Relaxed structures: P63/mmc Ta2AlC(0001) on I-42d MgSiAs2(110)

16 cells of Ta2AlC(0001) on 3 of MgSiAs2(110), with [10-10] along [001]; the film is strained by +2.0% and +0.4% in the plane and −0.7% along its normal. The learned potential PET-MAD placed the film on the substrate, for up to three pairs of terminations. DFT then relaxed up to 6 Å on each side of the interface, with the rest of the substrate held and the rest of the film rigid, and the same atoms of each slab alone.

The interface (32 Al, 66 As, 32 C, 33 Mg, 33 Si and 64 Ta atoms), relaxed in r2SCAN+rVV10:
260
Lattice="-8.4044 6.5733 0 -3.5095 -13.1466 0 0 0 50.4" pbc="T T F"
As -9.522 -5.946 7.658
As -2.749 -5.946 7.658
As -4.381 0.627 7.658
As -5.035 -8.98 8.092
As -6.667 -2.406 8.092
As -8.299 4.167 8.092
Mg -9.073 -3.511 8.444
Mg -2.3 -3.511 8.444
Mg -3.932 3.062 8.444
Si -11.417 -6.702 8.538
Si -4.644 -6.702 8.538
Si -6.276 -0.128 8.538
As -4.5 -12.236 9.987
As -6.131 -5.662 9.987
As -7.763 0.911 9.987
Mg -8.592 -6.565 10.076
Mg -1.819 -6.565 10.076
Mg -3.451 0.008 10.076
Si -4.303 -9.877 10.151
Si -5.935 -3.303 10.151
Si -7.567 3.27 10.151
As -10.478 -2.567 10.384
As -3.705 -2.567 10.384
As -5.337 4.006 10.384
As -5.441 -9.171 12.111
As -7.073 -2.598 12.111
As -8.705 3.976 12.111
Si -7.689 -9.861 12.289
Mg -5.159 -6.578 12.267
Si -9.32 -3.288 12.289
Si -2.547 -3.288 12.289
Mg -6.791 -0.005 12.267
Mg -0.018 -0.005 12.267
As -9.481 -5.639 12.399
As -2.708 -5.639 12.399
As -4.34 0.935 12.399
As -8.669 -8.92 14.202
As -10.301 -2.346 14.202
As -3.528 -2.346 14.202
Mg -4.325 -9.86 14.353
Si -8.527 -6.573 14.353
Si -1.755 -6.573 14.353
Mg -5.957 -3.287 14.353
Si -3.386 0 14.353
Mg -7.589 3.287 14.353
As -6.284 -5.87 14.503
As -7.916 0.703 14.503
As -1.143 0.703 14.503
As -9.671 -5.87 16.289
As -2.898 -5.87 16.289
As -4.53 0.703 16.289
Si -5.141 -6.573 16.439
Mg -9.343 -3.287 16.439
Mg -2.571 -3.287 16.439
Si -6.773 0 16.439
Si 0 0 16.439
Mg -4.202 3.287 16.439
As -5.283 -8.92 16.59
As -6.915 -2.346 16.59
As -8.546 4.227 16.59
As -4.467 -12.206 18.375
As -6.099 -5.633 18.375
As -7.731 0.94 18.375
Si -4.325 -9.86 18.525
Mg -8.527 -6.573 18.525
Mg -1.755 -6.573 18.525
Si -5.957 -3.287 18.525
Mg -3.386 0 18.525
Si -7.589 3.287 18.525
As -10.487 -2.583 18.676
As -3.714 -2.583 18.676
As -5.346 3.99 18.676
As -5.468 -9.157 20.461
As -7.1 -2.583 20.461
As -8.732 3.99 20.461
Mg -5.141 -6.573 20.612
Si -9.343 -3.287 20.612
Si -2.571 -3.287 20.612
Mg -6.773 0 20.612
Mg 0 0 20.612
Si -4.202 3.287 20.612
As -9.485 -5.633 20.762
As -2.713 -5.633 20.762
As -4.344 0.94 20.762
As -8.669 -8.92 22.547
As -10.301 -2.346 22.547
As -3.528 -2.346 22.547
Mg -4.325 -9.86 22.698
Si -8.527 -6.573 22.698
Si -1.755 -6.573 22.698
Mg -5.957 -3.287 22.698
Si -3.386 0 22.698
Mg -7.589 3.287 22.698
As -6.284 -5.87 22.848
As -7.916 0.703 22.848
As -1.143 0.703 22.848
As -9.669 -5.885 24.596
As -2.911 -5.892 24.627
As -4.527 0.754 24.633
Mg -9.281 -3.288 24.747
Si -8.37 6.518 24.713
Si -5.152 -6.603 24.789
Mg -2.626 -3.334 24.774
Si -6.767 0.008 24.773
As -6.903 -2.331 24.939
Mg -4.298 3.355 24.895
As -8.632 4.19 24.925
As -5.313 -8.973 25.075
As -4.226 -12.299 26.698
As -6.115 -5.614 26.689
Mg -3.173 -0.078 26.697
As -7.692 0.887 26.746
Si -4.081 -9.931 26.905
Mg -1.786 -6.535 26.891
Mg -8.574 -6.415 26.875
Si -5.97 -3.219 26.904
Si -7.75 3.256 26.899
As -10.303 -2.559 27.011
As -3.746 -2.605 27.015
As -5.584 4.117 27.145
Mg -5.56 -6.932 28.835
Mg -11.441 -6.774 28.799
Mg -6.103 0.529 28.77
As -4.742 -9.82 29.208
As -2.784 -5.921 29.223
As -6.697 -2.497 29.171
As -3.194 0.433 29.236
As -8.748 3.447 29.172
As -8.826 -5.479 29.296
Si -3.716 -2.849 29.314
Si -9.946 -2.19 29.29
Si -5.246 3.252 29.304
Ta -5.035 -11.81 31.09
Ta -2.236 -4.036 31.075
Ta -8.406 -3.253 31.072
Ta -7.596 2.13 31.147
Ta -3.102 -9.396 31.241
Ta -6.153 -8.932 31.188
Ta -5.352 -3.598 31.2
Ta -9.571 -0.349 31.154
Ta -4.568 1.699 31.184
Ta -9.178 -8.49 31.312
Ta -4.251 -6.466 31.301
Ta -7.241 -6.107 31.277
Ta -10.386 -5.711 31.312
Ta -3.405 -1.149 31.261
Ta -6.532 -0.775 31.261
Ta -8.719 5.035 31.258
C -4.787 -10.056 32.448
C -2.804 -7.602 32.413
C -3.918 -4.712 32.42
C -7.021 -4.313 32.434
C -10.075 -3.894 32.426
C -1.995 -2.261 32.418
C -5.089 -1.855 32.442
C -8.156 -1.459 32.409
C -6.22 1.02 32.439
C -9.265 1.449 32.383
C -7.351 3.898 32.428
C -3.647 -12.931 32.481
C -7.809 -9.649 32.462
C -5.874 -7.207 32.517
C -8.93 -6.718 32.511
C -3.149 0.64 32.45
Ta -3.363 -11.147 33.696
Ta -6.411 -10.751 33.687
Ta -4.46 -8.282 33.701
Ta -7.532 -7.862 33.717
Ta -10.609 -7.456 33.728
Ta -2.507 -5.814 33.663
Ta -5.601 -5.388 33.709
Ta -8.682 -4.953 33.703
Ta -3.661 -2.959 33.658
Ta -6.758 -2.548 33.683
Ta -9.796 -2.126 33.652
Ta -1.756 -0.468 33.696
Ta -4.822 -0.082 33.688
Ta -7.892 0.341 33.665
Ta -5.963 2.789 33.689
Ta -9.025 3.206 33.656
Al -4.99 -11.85 35.899
Al -3.062 -9.385 35.899
Al -6.127 -8.974 35.899
Al -9.192 -8.563 35.899
Al -4.199 -6.509 35.899
Al -7.264 -6.098 35.899
Al -10.329 -5.688 35.899
Al -2.272 -4.044 35.899
Al -5.336 -3.633 35.899
Al -8.402 -3.223 35.899
Al -3.409 -1.168 35.899
Al -6.474 -0.758 35.899
Al -9.539 -0.347 35.899
Al -4.546 1.707 35.899
Al -7.611 2.118 35.899
Al -8.748 4.994 35.899
Ta -3.331 -11.161 38.113
Ta -6.396 -10.75 38.113
Ta -4.468 -8.285 38.113
Ta -7.533 -7.874 38.113
Ta -10.598 -7.464 38.113
Ta -2.54 -5.82 38.113
Ta -5.605 -5.41 38.113
Ta -8.67 -4.999 38.113
Ta -3.678 -2.945 38.113
Ta -6.743 -2.534 38.113
Ta -9.808 -2.123 38.113
Ta -1.75 -0.48 38.113
Ta -4.815 -0.069 38.113
Ta -7.88 0.342 38.113
Ta -5.952 2.807 38.113
Ta -9.017 3.218 38.113
C -3.596 -12.94 39.363
C -4.733 -10.064 39.363
C -7.798 -9.653 39.363
C -2.805 -7.599 39.363
C -5.87 -7.188 39.363
C -8.935 -6.778 39.363
C -3.942 -4.723 39.363
C -7.007 -4.313 39.363
C -10.072 -3.902 39.363
C -2.014 -2.258 39.363
C -5.079 -1.848 39.363
C -8.145 -1.437 39.363
C -3.151 0.617 39.363
C -6.217 1.028 39.363
C -9.282 1.439 39.363
C -7.354 3.904 39.363
Ta -5.002 -11.841 40.599
Ta -3.074 -9.376 40.599
Ta -6.139 -8.965 40.599
Ta -9.204 -8.554 40.599
Ta -4.211 -6.5 40.599
Ta -7.276 -6.089 40.599
Ta -10.341 -5.678 40.599
Ta -2.283 -4.035 40.599
Ta -5.348 -3.624 40.599
Ta -8.413 -3.213 40.599
Ta -3.42 -1.159 40.599
Ta -6.485 -0.749 40.599
Ta -9.55 -0.338 40.599
Ta -4.557 1.716 40.599
Ta -7.622 2.127 40.599
Ta -8.759 5.003 40.599
Al -3.336 -11.159 42.808
Al -6.401 -10.749 42.808
Al -4.473 -8.284 42.808
Al -7.538 -7.873 42.808
Al -10.603 -7.462 42.808
Al -2.545 -5.819 42.808
Al -5.61 -5.408 42.808
Al -8.675 -4.997 42.808
Al -3.682 -2.943 42.808
Al -6.747 -2.532 42.808
Al -9.812 -2.121 42.808
Al -1.754 -0.478 42.808
Al -4.819 -0.067 42.808
Al -7.884 0.344 42.808
Al -5.956 2.809 42.808
Al -9.021 3.22 42.808

The strained slab of P63/mmc Ta2AlC(0001) alone (32 Al, 32 C and 64 Ta atoms), relaxed in r2SCAN+rVV10:
128
Lattice="-8.4044 6.5733 0 -3.5095 -13.1466 0 0 0 25.6" pbc="T T F"
Ta -5.035 -11.826 7.039
Ta -3.107 -9.361 7.039
Ta -6.172 -8.95 7.039
Ta -9.237 -8.539 7.039
Ta -4.244 -6.485 7.039
Ta -7.309 -6.074 7.039
Ta -10.374 -5.663 7.039
Ta -2.316 -4.02 7.039
Ta -5.381 -3.609 7.039
Ta -8.446 -3.198 7.039
Ta -3.453 -1.144 7.039
Ta -6.518 -0.733 7.039
Ta -9.583 -0.322 7.039
Ta -4.59 1.732 7.039
Ta -7.655 2.143 7.039
Ta -8.793 5.018 7.039
C -3.624 -12.928 8.212
C -4.762 -10.052 8.212
C -7.827 -9.641 8.212
C -2.834 -7.587 8.212
C -5.899 -7.176 8.212
C -8.964 -6.765 8.212
C -3.971 -4.711 8.212
C -7.036 -4.3 8.212
C -10.101 -3.889 8.212
C -2.043 -2.246 8.212
C -5.108 -1.835 8.212
C -8.173 -1.424 8.212
C -3.18 0.63 8.212
C -6.245 1.041 8.212
C -9.31 1.452 8.212
C -7.382 3.917 8.212
Ta -3.352 -11.15 9.469
Ta -6.417 -10.739 9.469
Ta -4.489 -8.274 9.469
Ta -7.554 -7.863 9.469
Ta -10.62 -7.453 9.469
Ta -2.561 -5.809 9.469
Ta -5.626 -5.398 9.469
Ta -8.692 -4.988 9.469
Ta -3.699 -2.933 9.469
Ta -6.764 -2.523 9.469
Ta -9.829 -2.112 9.469
Ta -1.771 -0.468 9.469
Ta -4.836 -0.058 9.469
Ta -7.901 0.353 9.469
Ta -5.973 2.818 9.469
Ta -9.038 3.229 9.469
Al -5.014 -11.842 11.696
Al -3.086 -9.378 11.696
Al -6.151 -8.967 11.696
Al -9.216 -8.556 11.696
Al -4.223 -6.502 11.696
Al -7.288 -6.091 11.696
Al -10.353 -5.68 11.696
Al -2.295 -4.037 11.696
Al -5.36 -3.626 11.696
Al -8.425 -3.215 11.696
Al -3.432 -1.161 11.696
Al -6.497 -0.75 11.696
Al -9.562 -0.339 11.696
Al -4.569 1.715 11.696
Al -7.634 2.126 11.696
Al -8.771 5.002 11.696
Ta -3.355 -11.154 13.91
Ta -6.42 -10.743 13.91
Ta -4.492 -8.278 13.91
Ta -7.557 -7.867 13.91
Ta -10.622 -7.456 13.91
Ta -2.564 -5.813 13.91
Ta -5.629 -5.402 13.91
Ta -8.694 -4.991 13.91
Ta -3.701 -2.937 13.91
Ta -6.766 -2.526 13.91
Ta -9.831 -2.115 13.91
Ta -1.773 -0.472 13.91
Ta -4.838 -0.061 13.91
Ta -7.903 0.35 13.91
Ta -5.975 2.815 13.91
Ta -9.04 3.226 13.91
C -3.619 -12.932 15.16
C -4.756 -10.057 15.16
C -7.822 -9.646 15.16
C -2.829 -7.592 15.16
C -5.894 -7.181 15.16
C -8.959 -6.77 15.16
C -3.966 -4.716 15.16
C -7.031 -4.305 15.16
C -10.096 -3.894 15.16
C -2.038 -2.251 15.16
C -5.103 -1.84 15.16
C -8.168 -1.429 15.16
C -3.175 0.625 15.16
C -6.24 1.036 15.16
C -9.305 1.447 15.16
C -7.377 3.912 15.16
Ta -5.025 -11.833 16.396
Ta -3.097 -9.368 16.396
Ta -6.162 -8.958 16.396
Ta -9.227 -8.547 16.396
Ta -4.234 -6.493 16.396
Ta -7.299 -6.082 16.396
Ta -10.364 -5.671 16.396
Ta -2.306 -4.028 16.396
Ta -5.372 -3.617 16.396
Ta -8.436 -3.206 16.396
Ta -3.444 -1.152 16.396
Ta -6.509 -0.741 16.396
Ta -9.574 -0.33 16.396
Ta -4.581 1.724 16.396
Ta -7.646 2.135 16.396
Ta -8.783 5.011 16.396
Al -3.359 -11.152 18.605
Al -6.424 -10.741 18.605
Al -4.496 -8.276 18.605
Al -7.561 -7.865 18.605
Al -10.627 -7.454 18.605
Al -2.568 -5.811 18.605
Al -5.634 -5.4 18.605
Al -8.699 -4.989 18.605
Al -3.706 -2.935 18.605
Al -6.771 -2.524 18.605
Al -9.836 -2.113 18.605
Al -1.778 -0.47 18.605
Al -4.843 -0.059 18.605
Al -7.908 0.351 18.605
Al -5.98 2.816 18.605
Al -9.045 3.227 18.605

The interface (32 Al, 66 As, 32 C, 33 Mg, 33 Si and 64 Ta atoms), relaxed in r2SCAN+rVV10:
260
Lattice="-8.4044 6.5733 0 -3.5095 -13.1466 0 0 0 50.4" pbc="T T F"
As -9.522 -5.946 7.603
As -2.749 -5.946 7.603
As -4.381 0.627 7.603
As -5.035 -8.98 8.037
As -6.667 -2.406 8.037
As -8.299 4.167 8.037
Mg -9.073 -3.511 8.389
Mg -2.3 -3.511 8.389
Mg -3.932 3.062 8.389
Si -11.417 -6.702 8.483
Si -4.644 -6.702 8.483
Si -6.276 -0.128 8.483
As -4.5 -12.236 9.932
As -6.131 -5.662 9.932
As -7.763 0.911 9.932
Mg -8.592 -6.565 10.021
Mg -1.819 -6.565 10.021
Mg -3.451 0.008 10.021
Si -4.303 -9.877 10.096
Si -5.935 -3.303 10.096
Si -7.567 3.27 10.096
As -10.478 -2.567 10.329
As -3.705 -2.567 10.329
As -5.337 4.006 10.329
As -5.441 -9.171 12.056
As -7.073 -2.598 12.056
As -8.705 3.976 12.056
Si -7.689 -9.861 12.234
Mg -5.159 -6.578 12.212
Si -9.32 -3.288 12.234
Si -2.547 -3.288 12.234
Mg -6.791 -0.005 12.212
Mg -0.018 -0.005 12.212
As -9.481 -5.639 12.344
As -2.708 -5.639 12.344
As -4.34 0.935 12.344
As -8.669 -8.92 14.147
As -10.301 -2.346 14.147
As -3.528 -2.346 14.147
Mg -4.325 -9.86 14.298
Si -8.527 -6.573 14.298
Si -1.755 -6.573 14.298
Mg -5.957 -3.287 14.298
Si -3.386 0 14.298
Mg -7.589 3.287 14.298
As -6.284 -5.87 14.448
As -7.916 0.703 14.448
As -1.143 0.703 14.448
As -9.671 -5.87 16.234
As -2.898 -5.87 16.234
As -4.53 0.703 16.234
Si -5.141 -6.573 16.384
Mg -9.343 -3.287 16.384
Mg -2.571 -3.287 16.384
Si -6.773 0 16.384
Si 0 0 16.384
Mg -4.202 3.287 16.384
As -5.283 -8.92 16.535
As -6.915 -2.346 16.535
As -8.546 4.227 16.535
As -4.467 -12.206 18.32
As -6.099 -5.633 18.32
As -7.731 0.94 18.32
Si -4.325 -9.86 18.47
Mg -8.527 -6.573 18.47
Mg -1.755 -6.573 18.47
Si -5.957 -3.287 18.47
Mg -3.386 0 18.47
Si -7.589 3.287 18.47
As -10.487 -2.583 18.621
As -3.714 -2.583 18.621
As -5.346 3.99 18.621
As -5.468 -9.157 20.406
As -7.1 -2.583 20.406
As -8.732 3.99 20.406
Mg -5.141 -6.573 20.557
Si -9.343 -3.287 20.557
Si -2.571 -3.287 20.557
Mg -6.773 0 20.557
Mg 0 0 20.557
Si -4.202 3.287 20.557
As -9.485 -5.633 20.707
As -2.713 -5.633 20.707
As -4.344 0.94 20.707
As -8.669 -8.92 22.492
As -10.301 -2.346 22.492
As -3.528 -2.346 22.492
Mg -4.325 -9.86 22.643
Si -8.527 -6.573 22.643
Si -1.755 -6.573 22.643
Mg -5.957 -3.287 22.643
Si -3.386 0 22.643
Mg -7.589 3.287 22.643
As -6.284 -5.87 22.793
As -7.916 0.703 22.793
As -1.143 0.703 22.793
As -2.945 -5.878 24.543
As -9.632 -5.852 24.586
Mg -2.488 -3.341 24.644
As -4.538 0.733 24.562
Si -11.855 -6.553 24.687
Si -5.176 -6.608 24.728
Si -6.772 -0.019 24.715
Mg -7.727 -9.819 24.771
Mg -9.354 -3.25 24.757
As -6.902 -2.366 24.907
As -8.522 4.264 24.891
As -5.261 -8.957 24.963
As -4.356 -12.207 26.63
As -6.155 -5.647 26.646
Mg -3.214 -0.145 26.608
As -7.831 0.971 26.561
Mg -1.898 -6.446 26.839
Si -5.846 -3.303 26.804
Si -7.559 3.279 26.799
Si -4.271 -9.865 26.927
Mg -8.642 -6.486 26.938
As -3.611 -2.677 26.859
As -10.467 -2.442 26.981
As -5.357 4.036 27.02
As -6.883 -2.418 28.725
Mg -6.61 0.182 28.652
Mg -11.82 -6.551 28.829
As -4.077 0.661 28.83
As -8.742 3.918 28.761
Mg -5.405 -6.687 28.886
Si -2.639 -3.311 28.889
Si -4.372 2.978 28.897
As -5.573 -9.365 28.953
Si -9.218 -2.877 28.951
As -2.885 -5.668 29.128
As -9.396 -5.262 29.264
Al -5.417 -10.56 31.211
Al -7.831 -4.998 31.244
Al -3.009 -2.672 31.245
Al -6.113 -2.367 31.198
Al -4.116 0.249 31.229
Al -5.185 3.169 31.223
Al -8.251 3.459 31.21
Al -3.68 -8.057 31.334
Al -6.733 -7.542 31.286
Al -9.85 -7.152 31.339
Al -1.787 -5.624 31.31
Al -4.81 -5.261 31.28
Al -10.886 -4.499 31.296
Al -9.2 -1.94 31.274
Al -0.939 -0.134 31.313
Al -7.225 0.628 31.256
Ta -3.941 -9.843 33.447
Ta -7.003 -9.402 33.395
Ta -3.194 -4.476 33.422
Ta -6.257 -4.099 33.415
Ta -9.302 -3.684 33.444
Ta -1.26 -1.998 33.401
Ta -4.351 -1.582 33.368
Ta -7.405 -1.201 33.415
Ta -2.39 0.882 33.432
Ta -5.471 1.302 33.404
Ta -8.539 1.696 33.439
Ta -6.6 4.154 33.42
Ta -2.038 -7.364 33.459
Ta -5.081 -6.956 33.487
Ta -8.16 -6.549 33.487
Ta -11.22 -6.132 33.516
C -4.601 -3.374 34.645
C -2.68 -0.914 34.641
C -5.738 -0.496 34.638
C -4.246 -11.604 34.702
C -5.361 -8.745 34.683
C -8.434 -8.334 34.678
C -3.435 -6.253 34.696
C -6.501 -5.854 34.705
C -9.561 -5.443 34.713
C -1.54 -3.781 34.663
C -7.645 -2.984 34.666
C -10.702 -2.574 34.697
C -8.787 -0.09 34.68
C -3.803 1.966 34.65
C -6.873 2.375 34.665
C -8.01 5.229 34.691
Ta -5.654 -10.51 35.92
Ta -3.71 -8.047 35.935
Ta -6.777 -7.646 35.936
Ta -9.846 -7.236 35.941
Ta -1.791 -5.568 35.923
Ta -4.852 -5.152 35.931
Ta -7.911 -4.752 35.937
Ta -10.981 -4.35 35.947
Ta -2.941 -2.689 35.895
Ta -5.993 -2.281 35.898
Ta -9.045 -1.878 35.926
Ta -1.018 -0.245 35.928
Ta -4.079 0.177 35.895
Ta -7.128 0.587 35.911
Ta -5.202 3.046 35.906
Ta -8.278 3.461 35.914
Al -3.994 -9.812 38.125
Al -7.059 -9.401 38.125
Al -2.066 -7.347 38.125
Al -5.131 -6.936 38.125
Al -8.196 -6.526 38.125
Al -11.261 -6.115 38.125
Al -3.203 -4.471 38.125
Al -6.268 -4.061 38.125
Al -9.333 -3.65 38.125
Al -1.275 -2.006 38.125
Al -4.34 -1.596 38.125
Al -7.405 -1.185 38.125
Al -2.413 0.869 38.125
Al -5.478 1.28 38.125
Al -8.543 1.691 38.125
Al -6.615 4.156 38.125
Ta -5.65 -10.501 40.326
Ta -3.722 -8.036 40.326
Ta -6.787 -7.625 40.326
Ta -9.852 -7.214 40.326
Ta -1.794 -5.571 40.326
Ta -4.859 -5.16 40.326
Ta -7.924 -4.749 40.326
Ta -10.989 -4.338 40.326
Ta -2.931 -2.695 40.326
Ta -5.996 -2.284 40.326
Ta -9.061 -1.873 40.326
Ta -1.003 -0.23 40.326
Ta -4.068 0.181 40.326
Ta -7.133 0.592 40.326
Ta -5.205 3.057 40.326
Ta -8.27 3.468 40.326
C -4.244 -11.599 41.557
C -5.382 -8.723 41.557
C -8.447 -8.312 41.557
C -3.454 -6.258 41.557
C -6.519 -5.847 41.557
C -9.584 -5.437 41.557
C -1.526 -3.793 41.557
C -4.591 -3.382 41.557
C -7.656 -2.972 41.557
C -10.721 -2.561 41.557
C -2.663 -0.917 41.557
C -5.728 -0.507 41.557
C -8.793 -0.096 41.557
C -3.8 1.958 41.557
C -6.865 2.369 41.557
C -8.002 5.245 41.557
Ta -3.983 -9.819 42.826
Ta -7.048 -9.408 42.826
Ta -2.055 -7.354 42.826
Ta -5.12 -6.943 42.826
Ta -8.185 -6.532 42.826
Ta -11.25 -6.121 42.826
Ta -3.192 -4.478 42.826
Ta -6.257 -4.067 42.826
Ta -9.322 -3.656 42.826
Ta -1.264 -2.013 42.826
Ta -4.329 -1.602 42.826
Ta -7.394 -1.191 42.826
Ta -2.401 0.863 42.826
Ta -5.467 1.274 42.826
Ta -8.532 1.685 42.826
Ta -6.604 4.15 42.826

The strained slab of P63/mmc Ta2AlC(0001) alone (32 Al, 32 C and 64 Ta atoms), relaxed in r2SCAN+rVV10:
128
Lattice="-8.4044 6.5733 0 -3.5095 -13.1466 0 0 0 25.6" pbc="T T F"
Al -5.63 -10.516 6.995
Al -3.702 -8.051 6.995
Al -6.766 -7.639 6.995
Al -9.831 -7.229 6.996
Al -1.774 -5.587 6.995
Al -4.839 -5.174 6.995
Al -7.905 -4.764 6.995
Al -10.969 -4.353 6.995
Al -2.909 -2.71 6.995
Al -5.975 -2.299 6.995
Al -9.04 -1.888 6.995
Al -0.981 -0.244 6.995
Al -4.046 0.165 6.995
Al -7.112 0.578 6.995
Al -5.184 3.042 6.995
Al -8.25 3.453 6.995
Ta -3.971 -9.832 9.203
Ta -7.036 -9.421 9.204
Ta -2.043 -7.367 9.203
Ta -5.108 -6.956 9.204
Ta -8.173 -6.545 9.204
Ta -11.238 -6.134 9.204
Ta -3.179 -4.491 9.204
Ta -6.245 -4.08 9.203
Ta -9.31 -3.67 9.203
Ta -1.252 -2.026 9.203
Ta -4.317 -1.616 9.203
Ta -7.382 -1.205 9.203
Ta -2.389 0.85 9.204
Ta -5.454 1.261 9.203
Ta -8.519 1.671 9.203
Ta -6.591 4.136 9.203
C -4.236 -11.611 10.44
C -5.373 -8.734 10.44
C -8.438 -8.324 10.44
C -3.445 -6.27 10.439
C -6.51 -5.859 10.44
C -9.575 -5.448 10.44
C -1.517 -3.805 10.439
C -4.582 -3.394 10.439
C -7.647 -2.983 10.439
C -10.712 -2.572 10.439
C -2.654 -0.929 10.439
C -5.719 -0.518 10.439
C -8.784 -0.107 10.439
C -3.791 1.947 10.44
C -6.856 2.358 10.439
C -7.994 5.233 10.439
Ta -5.639 -10.512 11.687
Ta -3.711 -8.048 11.687
Ta -6.777 -7.637 11.688
Ta -9.842 -7.226 11.687
Ta -1.784 -5.583 11.687
Ta -4.848 -5.171 11.687
Ta -7.913 -4.76 11.687
Ta -10.979 -4.35 11.687
Ta -2.921 -2.707 11.688
Ta -5.985 -2.296 11.688
Ta -9.05 -1.885 11.687
Ta -0.993 -0.243 11.687
Ta -4.058 0.168 11.688
Ta -7.122 0.579 11.687
Ta -5.194 3.044 11.687
Ta -8.26 3.455 11.687
Al -3.986 -9.825 13.905
Al -7.051 -9.414 13.905
Al -2.058 -7.36 13.905
Al -5.124 -6.949 13.905
Al -8.189 -6.538 13.905
Al -11.254 -6.127 13.905
Al -3.196 -4.484 13.905
Al -6.261 -4.073 13.905
Al -9.326 -3.662 13.905
Al -1.268 -2.019 13.905
Al -4.333 -1.608 13.905
Al -7.398 -1.197 13.905
Al -2.405 0.857 13.905
Al -5.47 1.268 13.905
Al -8.535 1.679 13.905
Al -6.607 4.144 13.905
Ta -5.642 -10.513 16.106
Ta -3.714 -8.048 16.106
Ta -6.779 -7.637 16.106
Ta -9.844 -7.226 16.106
Ta -1.786 -5.583 16.106
Ta -4.851 -5.172 16.106
Ta -7.916 -4.761 16.106
Ta -10.981 -4.351 16.106
Ta -2.923 -2.707 16.106
Ta -5.988 -2.296 16.106
Ta -9.053 -1.886 16.106
Ta -0.995 -0.242 16.106
Ta -4.06 0.169 16.106
Ta -7.125 0.579 16.106
Ta -5.198 3.044 16.106
Ta -8.263 3.455 16.106
C -4.237 -11.611 17.336
C -5.374 -8.736 17.336
C -8.439 -8.325 17.336
C -3.446 -6.271 17.336
C -6.511 -5.86 17.336
C -9.576 -5.449 17.336
C -1.518 -3.806 17.336
C -4.583 -3.395 17.336
C -7.648 -2.984 17.336
C -10.713 -2.573 17.336
C -2.655 -0.93 17.336
C -5.72 -0.519 17.336
C -8.785 -0.108 17.336
C -3.792 1.946 17.336
C -6.857 2.357 17.336
C -7.995 5.233 17.336
Ta -3.975 -9.831 18.605
Ta -7.04 -9.42 18.605
Ta -2.047 -7.366 18.605
Ta -5.112 -6.955 18.605
Ta -8.178 -6.544 18.605
Ta -11.243 -6.134 18.605
Ta -3.185 -4.49 18.605
Ta -6.25 -4.079 18.605
Ta -9.315 -3.669 18.605
Ta -1.257 -2.025 18.605
Ta -4.322 -1.614 18.605
Ta -7.387 -1.204 18.605
Ta -2.394 0.851 18.605
Ta -5.459 1.261 18.605
Ta -8.524 1.672 18.605
Ta -6.596 4.137 18.605
